Relaxed structures from a DFT study of SiMe3(OMe) adsorbed on α-cristobalite SiO2(101) with 2.4 OSiMe3 and 2.4 OH per nm²

They can include metastable forms and reference structures, such as a clean host or a free molecule. Learned potentials proposed many of the starting structures, and made any amorphous part.

A slab (C16H60O65Si37), relaxed in r2SCAN+rVV10 with the first 40 atoms held:
178
Lattice="12.8567 0 0 -2.0524 12.6918 0 0 0 33" pbc="T T F"
H 7.08 2.814 5
H 3.353 5.987 5
H -0.375 9.16 5
H 8.755 12.333 5
H 1.73 0.184 5.474
H 10.859 3.357 5.474
H 7.132 6.53 5.474
H 3.405 9.703 5.474
O 5.86 1.102 6.332
O 2.133 4.275 6.332
O 11.262 7.448 6.332
O 7.535 10.621 6.332
Si 6.589 2.542 6.355
Si 2.862 5.715 6.355
Si -0.866 8.888 6.355
Si 8.264 12.061 6.355
Si 2.254 0.294 6.843
O 9.267 0.518 6.773
Si 11.383 3.467 6.843
O 5.539 3.691 6.773
Si 7.656 6.64 6.843
O 1.812 6.864 6.773
Si 3.929 9.813 6.843
O 10.941 10.037 6.773
O 0 2.816 6.898
O 9.129 5.989 6.898
O 5.402 9.162 6.898
O 1.675 12.335 6.898
Si 5.232 0.017 7.345
O 2.383 1.84 7.29
Si 1.505 3.19 7.345
O 11.512 5.013 7.29
Si 10.634 6.363 7.345
O 7.785 8.186 7.29
Si 6.907 9.536 7.345
O 4.058 11.358 7.29
O 7.806 2.577 7.414
O 4.078 5.75 7.414
O 0.351 8.923 7.414
O 9.48 12.096 7.414
Si 9.105 1.725 7.83
Si 5.375 4.894 7.839
Si 1.647 8.065 7.843
O 10.412 2.672 7.864
O 6.682 5.844 7.866
O 2.956 9.013 7.866
Si 10.779 11.233 7.858
O -0.774 12.189 7.865
O 5.254 0.618 8.845
O 1.573 3.797 8.842
O 10.695 7.003 8.835
O 6.91 10.165 8.843
O 8.888 1.132 9.307
O 5.166 4.298 9.322
O 1.419 7.463 9.321
O 10.6 10.634 9.352
O 9.651 5.023 10.136
O 5.831 8.229 10.215
O 0.623 1.821 10.287
Si 1.205 3.328 10.341
Si 10.278 6.505 10.314
Si 6.494 9.699 10.334
O 2.181 11.385 10.307
Si 4.871 0.178 10.356
O 11.155 0.648 10.587
O 7.398 3.779 10.643
Si 9.641 1.167 10.728
O 3.613 6.886 10.671
Si 5.892 4.338 10.76
Si 2.117 7.486 10.776
O -0.101 10.094 10.822
Si -1.619 10.642 10.844
O 0.058 4.307 10.923
O 9.16 7.485 10.948
O 3.796 1.216 10.96
O 5.418 10.695 11.017
Si 8.886 4.065 11.193
Si 5.087 7.218 11.238
O 6.199 0.258 11.274
Si 12.601 0.884 11.274
O 9.678 2.668 11.344
O 2.483 3.435 11.317
O 5.947 5.852 11.346
O 11.54 6.493 11.319
O 7.791 9.702 11.287
Si 1.405 10.408 11.347
O 2.201 8.986 11.372
O -1.603 12.14 11.456
O 8.826 0.188 11.701
O 5.075 3.402 11.774
O 1.261 6.548 11.769
O 10.354 9.684 11.807
Si 3.712 2.537 11.88
Si -0.061 5.625 11.852
Si 8.995 8.807 11.874
Si 5.374 12.083 11.857
O 8.898 4.751 12.665
O 5.044 7.837 12.739
O 12.482 1.539 12.758
H 12.188 2.454 12.822
H 8.381 5.555 12.777
O 1.463 11.129 12.777
H 4.548 8.651 12.868
O 3.503 2.174 13.429
H 8.164 2.219 13.435
O -0.243 5.129 13.375
O 8.662 8.36 13.38
O 5.207 11.833 13.439
H 0.817 10.965 13.497
H 4.233 5.068 13.697
H 2.473 5.221 13.689
H 10.867 7.703 13.723
H -0.263 8.048 13.749
H 6.466 2.053 13.896
H 6.576 6.073 13.958
H 10.218 0.368 14.107
C 7.493 1.894 14.232
H 6.224 9.843 14.173
C 3.327 4.899 14.286
C -1.091 7.633 14.332
H -1.459 12.238 14.251
H 10.717 10.607 14.432
Si 7.819 0.117 14.678
Si 3.266 3.103 14.786
H 10.014 4.675 14.751
Si -0.685 5.881 14.796
C 7.209 6.297 14.819
Si 7.848 8.048 14.794
H 0.802 2.88 14.89
H 7.99 5.541 14.902
O -0.14 10.783 14.895
C -1.455 11.338 14.867
C 7.607 12.584 14.917
C 6.426 9.222 15.044
H 2.864 10.357 15.002
H 7.905 11.535 14.958
H 7.675 2.55 15.088
H 2.034 8.804 15.094
H 3.396 5.546 15.162
H -1.225 8.283 15.194
H 5.512 8.666 15.268
H 1.616 1.424 15.44
C 1.641 2.515 15.486
C 10.798 4.837 15.491
H 5.523 3.439 15.718
H 6.572 6.198 15.704
C 2.293 9.701 15.663
H 11.207 3.857 15.758
H 1.461 6.662 15.797
H 9.971 0.365 15.854
H 6.629 9.886 15.886
H -1.803 11.599 15.872
C 4.65 2.852 16.011
C 0.694 5.929 16.049
H 3.741 12.402 16.013
H 4.969 1.815 16.117
H 1.175 4.963 16.188
C 9.019 8.287 16.226
H 9.484 9.276 16.201
C 4.813 12.327 16.202
H 9.811 7.54 16.267
Si 0.752 10.536 16.282
H 3.543 0.201 16.373
H 10.355 5.262 16.395
H 1.488 2.809 16.526
H 2.941 9.402 16.491
H 5.02 11.303 16.515
H 7.105 0.303 17.034
H 4.329 3.203 16.996
H 0.26 6.218 17.012
C 1.089 12.179 17.093
H 8.445 8.218 17.155
H -0.282 8.443 17.168
C -0.181 9.476 17.502
H 0.178 12.612 17.513
H -1.184 9.864 17.697
H 1.812 12.079 17.906
H 0.351 9.465 18.457

A slab (C16H60O65Si37), relaxed in r2SCAN+rVV10 with the first 40 atoms held:
178
Lattice="12.8567 0 0 -2.0524 12.6918 0 0 0 33" pbc="T T F"
H 7.08 2.814 5
H 3.353 5.987 5
H -0.375 9.16 5
H 8.755 12.333 5
H 1.73 0.184 5.474
H 10.859 3.357 5.474
H 7.132 6.53 5.474
H 3.405 9.703 5.474
O 5.86 1.102 6.332
O 2.133 4.275 6.332
O 11.262 7.448 6.332
O 7.535 10.621 6.332
Si 6.589 2.542 6.355
Si 2.862 5.715 6.355
Si -0.866 8.888 6.355
Si 8.264 12.061 6.355
Si 2.254 0.294 6.843
O 9.267 0.518 6.773
Si 11.383 3.467 6.843
O 5.539 3.691 6.773
Si 7.656 6.64 6.843
O 1.812 6.864 6.773
Si 3.929 9.813 6.843
O 10.941 10.037 6.773
O 0 2.816 6.898
O 9.129 5.989 6.898
O 5.402 9.162 6.898
O 1.675 12.335 6.898
Si 5.232 0.017 7.345
O 2.383 1.84 7.29
Si 1.505 3.19 7.345
O 11.512 5.013 7.29
Si 10.634 6.363 7.345
O 7.785 8.186 7.29
Si 6.907 9.536 7.345
O 4.058 11.358 7.29
O 7.806 2.577 7.414
O 4.078 5.75 7.414
O 0.351 8.923 7.414
O 9.48 12.096 7.414
Si 9.104 1.723 7.831
Si 5.377 4.892 7.846
Si 1.647 8.067 7.842
O 10.411 2.67 7.866
O 6.681 5.846 7.865
O 2.957 9.014 7.866
Si 10.778 11.234 7.855
O -0.774 12.189 7.865
O 5.275 0.635 8.836
O 1.544 3.795 8.85
O 10.68 7.001 8.831
O 6.916 10.152 8.848
O 8.879 1.12 9.302
O 5.192 4.291 9.332
O 1.422 7.486 9.328
O 10.588 10.64 9.346
O 9.645 5.035 10.184
O 2.163 11.376 10.238
Si 4.867 0.163 10.323
O 0.548 1.845 10.287
Si 10.272 6.522 10.318
O 5.886 8.207 10.257
Si 6.518 9.693 10.347
Si 1.16 3.339 10.353
O 11.125 0.583 10.6
Si 9.624 1.149 10.728
O 7.398 3.782 10.733
O 3.63 6.931 10.654
Si 5.879 4.316 10.795
Si 2.13 7.508 10.777
O -0.097 10.102 10.771
Si -1.615 10.648 10.828
O 3.753 1.166 10.922
O 9.154 7.509 10.935
O 0.048 4.335 10.972
O 5.418 10.684 11.004
Si 8.907 4.056 11.243
O 6.157 0.221 11.287
Si 12.568 0.869 11.274
O 9.702 2.653 11.323
O 2.452 3.401 11.32
O 11.559 6.552 11.287
Si 5.096 7.218 11.267
O 7.808 9.73 11.309
Si 1.401 10.411 11.298
O 5.899 5.822 11.396
O 2.196 9.006 11.395
O -1.57 12.152 11.433
O 8.779 0.204 11.71
O 5.036 3.346 11.765
O 1.292 6.559 11.767
O 10.372 9.696 11.797
Si 3.672 2.484 11.857
Si -0.063 5.683 11.864
Si 9.013 8.82 11.883
Si 5.352 12.061 11.861
O 8.988 4.681 12.737
O 12.441 1.5 12.764
O 5.029 7.833 12.767
O 1.427 11.069 12.783
H 12.07 2.383 12.855
H 8.47 5.468 12.931
H 4.62 8.696 12.886
H 1.156 11.989 12.875
O 3.438 1.998 13.372
O -0.279 5.289 13.404
O 8.714 8.357 13.385
O 5.176 11.783 13.432
H 7.832 2.215 13.485
H -0.172 8.362 13.678
H 10.982 7.917 13.806
H 6.15 1.892 13.911
H 3.524 5.072 13.896
H 6.652 6.075 13.892
H 10.043 0.41 14.124
H 6.344 9.867 14.199
H 10.2 11.024 14.2
H -0.891 11.109 14.205
C 7.179 1.827 14.271
C -0.923 7.907 14.333
H 5.054 4.339 14.388
H 0.87 3.472 14.461
Si 7.661 0.08 14.715
C 4.004 4.461 14.666
Si 3.218 2.782 14.831
Si -0.386 6.195 14.805
C 7.25 6.289 14.781
Si 7.918 8.03 14.809
C -1.794 11.396 14.755
H -1.863 12.487 14.795
H 8.015 5.521 14.905
C 9.503 0.038 14.997
H 2.005 6.815 14.966
H 0.972 1.818 15.052
H 7.284 2.499 15.128
C 6.52 9.232 15.066
C 1.392 2.821 15.163
H -1.033 8.556 15.204
H 7.834 11.735 15.228
H 5.589 8.705 15.285
H 10.306 5.165 15.413
H 1.255 11.285 15.518
H 3.971 5.024 15.601
H 6.569 6.191 15.633
C 1.27 6.361 15.637
H 9.758 0.689 15.839
C 11.29 5.241 15.881
H 1.107 9.594 15.947
H 6.746 9.881 15.913
H 11.67 4.224 16.011
H 1.675 5.418 15.998
O 11.04 10.821 16.05
H 3.603 12.071 15.952
H 5.145 1.841 16.084
H 3.743 0.773 16.192
C 4.06 1.817 16.177
H 1.177 3.166 16.178
H 9.886 7.451 16.212
C 9.092 8.195 16.232
C 4.666 12.137 16.185
H 9.554 9.183 16.269
C 1.053 10.608 16.35
H 1.159 7.027 16.499
H 5.003 11.141 16.472
H 11.171 5.682 16.872
H 6.833 0.106 17.048
H 3.798 2.248 17.147
H 1.865 10.723 17.074
H 1.489 0.72 17.225
H 8.526 8.05 17.158
Si -0.599 10.928 17.16
H -0.95 8.61 17.947
C -0.632 12.612 17.965
C -0.976 9.6 18.409
H 0.487 0.06 18.516
H 2.248 0.05 18.666
H 10.886 9.735 18.839
H -0.252 9.608 19.227

A slab (C16H60O65Si37), relaxed in r2SCAN+rVV10 with the first 40 atoms held:
178
Lattice="12.8567 0 0 -2.0524 12.6918 0 0 0 33" pbc="T T F"
H 7.08 2.814 5
H 3.353 5.987 5
H -0.375 9.16 5
H 8.755 12.333 5
H 1.73 0.184 5.474
H 10.859 3.357 5.474
H 7.132 6.53 5.474
H 3.405 9.703 5.474
O 5.86 1.102 6.332
O 2.133 4.275 6.332
O 11.262 7.448 6.332
O 7.535 10.621 6.332
Si 6.589 2.542 6.355
Si 2.862 5.715 6.355
Si -0.866 8.888 6.355
Si 8.264 12.061 6.355
Si 2.254 0.294 6.843
O 9.267 0.518 6.773
Si 11.383 3.467 6.843
O 5.539 3.691 6.773
Si 7.656 6.64 6.843
O 1.812 6.864 6.773
Si 3.929 9.813 6.843
O 10.941 10.037 6.773
O 0 2.816 6.898
O 9.129 5.989 6.898
O 5.402 9.162 6.898
O 1.675 12.335 6.898
Si 5.232 0.017 7.345
O 2.383 1.84 7.29
Si 1.505 3.19 7.345
O 11.512 5.013 7.29
Si 10.634 6.363 7.345
O 7.785 8.186 7.29
Si 6.907 9.536 7.345
O 4.058 11.358 7.29
O 7.806 2.577 7.414
O 4.078 5.75 7.414
O 0.351 8.923 7.414
O 9.48 12.096 7.414
Si 9.106 1.718 7.846
Si 5.376 4.894 7.838
Si 1.647 8.07 7.835
O 10.408 2.674 7.865
O 6.682 5.844 7.865
O 2.958 9.014 7.865
Si 10.777 11.235 7.853
O -0.773 12.188 7.866
O 5.275 0.645 8.835
O 10.679 6.992 8.832
O 6.971 10.158 8.837
O 1.497 3.773 8.869
O 8.927 1.108 9.326
O 5.156 4.302 9.318
O 1.41 7.494 9.318
O 10.578 10.633 9.34
O 5.959 8.165 10.193
O 2.12 11.382 10.174
Si 4.848 0.153 10.31
O 9.73 5.021 10.271
Si 10.311 6.527 10.332
Si 6.55 9.664 10.313
O 0.501 1.888 10.396
Si 1.149 3.366 10.403
O 7.414 3.831 10.603
O 3.662 6.962 10.556
Si 2.168 7.535 10.737
O 11.113 0.585 10.766
Si 9.599 1.132 10.797
Si 5.89 4.32 10.754
O -0.106 10.065 10.751
Si -1.613 10.646 10.815
O 3.743 1.147 10.941
O 9.174 7.508 10.933
O 5.404 10.64 10.898
O 0.094 4.392 11.078
Si 5.117 7.22 11.204
O 6.128 0.161 11.288
O 2.495 3.416 11.305
Si 8.876 4.059 11.259
O 11.614 6.629 11.273
O 7.801 9.715 11.325
Si 1.393 10.412 11.253
Si 12.582 0.871 11.39
O 9.598 2.629 11.403
O 5.88 5.81 11.394
O 2.233 9.035 11.354
O -1.533 12.145 11.415
O 8.729 0.151 11.737
O 5.098 3.304 11.717
Si 3.707 2.492 11.839
O 1.364 6.596 11.756
O 10.364 9.719 11.805
Si 5.322 11.97 11.818
Si -0.022 5.777 11.904
Si 9.024 8.816 11.879
O 5.003 7.883 12.678
O 1.414 11.096 12.729
O 8.787 4.689 12.75
H 8.45 5.586 12.834
H 4.66 8.779 12.755
H 1.074 11.995 12.793
O 12.551 1.536 12.853
H 0.007 8.687 13.226
O 5.099 11.511 13.343
O 3.527 2.064 13.383
O 8.733 8.319 13.371
O -0.246 5.611 13.492
H 12.476 1.035 13.686
H 6.097 1.758 13.748
H 7.861 1.768 13.752
H 4.188 5.158 13.827
H 11.276 8.402 13.923
H 1.26 3.959 14.097
H 2.485 7.117 14.11
C -0.513 8.384 14.137
C 6.977 1.494 14.337
H -1.363 11.419 14.28
H 5.541 4.165 14.37
C 4.521 4.473 14.61
H 6.242 9.545 14.642
Si 0.098 6.719 14.695
Si 3.418 2.978 14.776
Si 5.002 12.373 14.763
C 1.623 3.386 14.949
H 5.814 7.855 14.88
Si 8.263 8.126 14.947
H -0.299 9.145 14.892
H 1.045 2.461 14.972
H 7.546 5.759 14.971
H 9.303 5.842 15.027
C 1.925 6.888 15.019
H 2.608 11.84 15.091
H 7.442 12.244 15.148
H -0.23 12.546 15.06
H 6.989 2.119 15.233
C 6.495 8.643 15.2
C -1.183 12.018 15.174
O 12.658 0.259 15.323
C 8.39 6.319 15.383
H 4.551 5.038 15.546
H 2.366 6.003 15.474
C 3.53 11.664 15.65
H 11.541 2.996 15.737
H 2.072 7.723 15.712
H 9.416 10.194 15.651
H 3.667 10.581 15.722
H 10.179 1.885 15.772
C 6.548 12.113 15.765
H 1.402 3.953 15.855
H 10.406 8.783 16.035
C 9.384 9.163 16.012
H -1.115 11.343 16.033
H 5.041 1.73 16.186
C 3.979 1.964 16.232
H 11.033 6.11 16.168
H 6.595 11.127 16.225
H 3.43 1.026 16.323
C -0.739 6.157 16.261
H 6.32 8.837 16.262
C 11.028 2.252 16.351
H 8.35 6.202 16.47
H 8.64 0.165 16.565
H -0.391 5.168 16.566
H 3.409 12.058 16.66
Si 12.188 0.876 16.809
H 9.01 9.185 17.039
H 3.803 2.535 17.148
H -0.503 6.854 17.07
H 10.636 2.758 17.237
H 1.316 2.321 17.357
H 8.52 11.74 17.386
C 0.792 1.479 17.804
C 9.364 12.235 17.861
H 1.517 0.679 17.971
H 10.101 11.472 18.122
H 0.432 1.79 18.789
H 9.013 12.677 18.798

A slab (C16H60O65Si37), relaxed in r2SCAN+rVV10 with the first 40 atoms held:
178
Lattice="12.8567 0 0 -2.0524 12.6918 0 0 0 33" pbc="T T F"
H 7.08 2.814 5
H 3.353 5.987 5
H -0.375 9.16 5
H 8.755 12.333 5
H 1.73 0.184 5.474
H 10.859 3.357 5.474
H 7.132 6.53 5.474
H 3.405 9.703 5.474
O 5.86 1.102 6.332
O 2.133 4.275 6.332
O 11.262 7.448 6.332
O 7.535 10.621 6.332
Si 6.589 2.542 6.355
Si 2.862 5.715 6.355
Si -0.866 8.888 6.355
Si 8.264 12.061 6.355
Si 2.254 0.294 6.843
O 9.267 0.518 6.773
Si 11.383 3.467 6.843
O 5.539 3.691 6.773
Si 7.656 6.64 6.843
O 1.812 6.864 6.773
Si 3.929 9.813 6.843
O 10.941 10.037 6.773
O 0 2.816 6.898
O 9.129 5.989 6.898
O 5.402 9.162 6.898
O 1.675 12.335 6.898
Si 5.232 0.017 7.345
O 2.383 1.84 7.29
Si 1.505 3.19 7.345
O 11.512 5.013 7.29
Si 10.634 6.363 7.345
O 7.785 8.186 7.29
Si 6.907 9.536 7.345
O 4.058 11.358 7.29
O 7.806 2.577 7.414
O 4.078 5.75 7.414
O 0.351 8.923 7.414
O 9.48 12.096 7.414
Si 9.103 1.723 7.837
Si 5.376 4.892 7.842
Si 1.648 8.065 7.843
O 10.412 2.669 7.865
O 6.681 5.847 7.866
O 2.955 9.016 7.866
Si 10.779 11.236 7.851
O -0.774 12.191 7.866
O 5.248 0.651 8.83
O 1.534 3.809 8.844
O 10.738 7.004 8.82
O 6.898 10.119 8.867
O 8.877 1.145 9.322
O 5.179 4.281 9.32
O 1.441 7.465 9.326
O 10.588 10.643 9.34
O 9.634 5.058 10.156
Si 4.88 0.197 10.334
O 0.55 1.866 10.292
Si 1.156 3.361 10.349
Si 10.282 6.533 10.29
O 2.214 11.395 10.282
O 5.85 8.254 10.386
Si 6.516 9.726 10.396
O 11.122 0.621 10.59
Si 9.627 1.196 10.748
O 7.401 3.762 10.683
O 3.625 6.888 10.709
O -0.069 10.144 10.735
Si 5.886 4.308 10.77
Si 2.134 7.501 10.783
O 9.156 7.554 10.82
Si -1.591 10.669 10.81
O 3.751 1.171 10.962
O 0.046 4.356 10.977
O 5.469 10.772 11.044
O 6.199 0.31 11.246
Si 8.888 4.093 11.222
Si 12.566 0.885 11.269
O 9.708 2.705 11.342
O 2.457 3.429 11.3
O 11.527 6.557 11.314
Si 5.085 7.195 11.333
O 7.835 9.751 11.33
Si 1.423 10.415 11.304
O 5.928 5.812 11.368
O 2.2 9.003 11.372
O -1.568 12.171 11.416
O 8.802 0.278 11.773
O 5.042 3.354 11.751
O 1.267 6.582 11.781
Si 9.057 8.821 11.823
O 10.414 9.7 11.781
Si 3.668 2.513 11.86
Si -0.08 5.697 11.877
Si 5.361 12.148 11.888
O 8.893 4.773 12.697
O 12.43 1.502 12.762
H 8.559 5.673 12.781
O 5.007 7.843 12.809
O 1.419 11.021 12.812
H 12.014 2.365 12.853
H 1.067 11.907 12.939
O 8.84 8.213 13.294
O 3.418 2.102 13.398
H 7.682 2.297 13.382
O -0.298 5.302 13.419
H 2.882 5.191 13.53
O 5.091 11.946 13.457
H 4.666 7.389 13.587
H 0.071 8.269 13.737
H 5.975 2.138 13.79
H 11.166 8.199 13.802
H 6.07 9.526 13.807
H 4.556 4.786 13.96
H 6.769 6.287 14.104
H 2.55 8.511 14.075
C 6.985 2.021 14.178
H 7.373 10.629 14.24
C 3.521 4.78 14.318
C -0.782 7.968 14.353
H 3.719 9.798 14.399
H 0.598 3.302 14.532
H 9.823 0.394 14.578
C 6.831 9.736 14.554
Si 7.349 0.287 14.749
Si 3.061 3.021 14.75
Si 8.015 8.338 14.733
Si -0.602 6.174 14.81
H 9.93 5.332 14.887
C 3.063 9.062 14.865
H 1.045 1.66 14.978
H 7.134 2.744 14.984
C 7.179 6.694 15.032
C 1.272 2.714 15.153
H 3.466 5.445 15.18
H -0.762 8.596 15.248
C 9.102 0.309 15.395
H 7.852 5.948 15.461
H 2.312 9.579 15.467
H 6.323 9.964 15.492
C 10.78 5.335 15.569
H 1.679 6.665 15.646
O 3.826 8.137 15.646
H 6.337 6.822 15.716
H 3.097 12.329 15.651
H 11.042 4.289 15.76
H 9.75 9.666 15.88
H 9.221 1.197 16.024
C 0.82 6.095 16.005
H 7.314 12.13 15.995
C 4.117 12.346 16.041
H 5.136 2.528 16.058
C 9.219 8.736 16.098
C 4.061 2.456 16.212
H 1.056 2.931 16.202
H 1.147 5.082 16.232
H 9.96 7.953 16.255
H 4.383 11.321 16.308
H 3.821 1.429 16.491
H 10.475 5.776 16.52
H 0.49 6.553 16.943
H 6.181 0.258 16.951
H 8.677 8.878 17.037
H 3.802 3.094 17.064
H 4.803 5.802 17.31
Si 3.922 8.121 17.302
H 3.063 5.808 17.615
H 6.376 8.458 17.551
H 1.502 8.614 17.658
H 5.537 10.007 17.69
C 3.996 6.332 17.824
C 5.477 8.945 17.934
H 2.48 10.07 17.866
C 2.448 8.993 18.047
H 4.191 6.261 18.897
H 5.503 8.861 19.025
H 2.446 8.846 19.131

The free adsorbate (C4H12OSi), relaxed in r2SCAN+rVV10:
18
C4H12OSi
Si 0.336 -0.152 0.01
C 1.904 -0.964 -0.563
H 2.585 -1.147 0.272
H 2.424 -0.337 -1.289
H 1.695 -1.924 -1.04
C 0.685 1.502 0.806
H -0.235 2.014 1.097
H 1.289 1.382 1.709
H 1.231 2.159 0.125
C -0.581 -1.238 1.223
H 0.013 -1.404 2.126
H -0.803 -2.215 0.787
H -1.527 -0.791 1.536
C -1.85 0.645 -1.354
O -0.564 0.056 -1.36
H -2.175 0.938 -0.349
H -2.58 -0.062 -1.754
H -1.849 1.538 -1.983
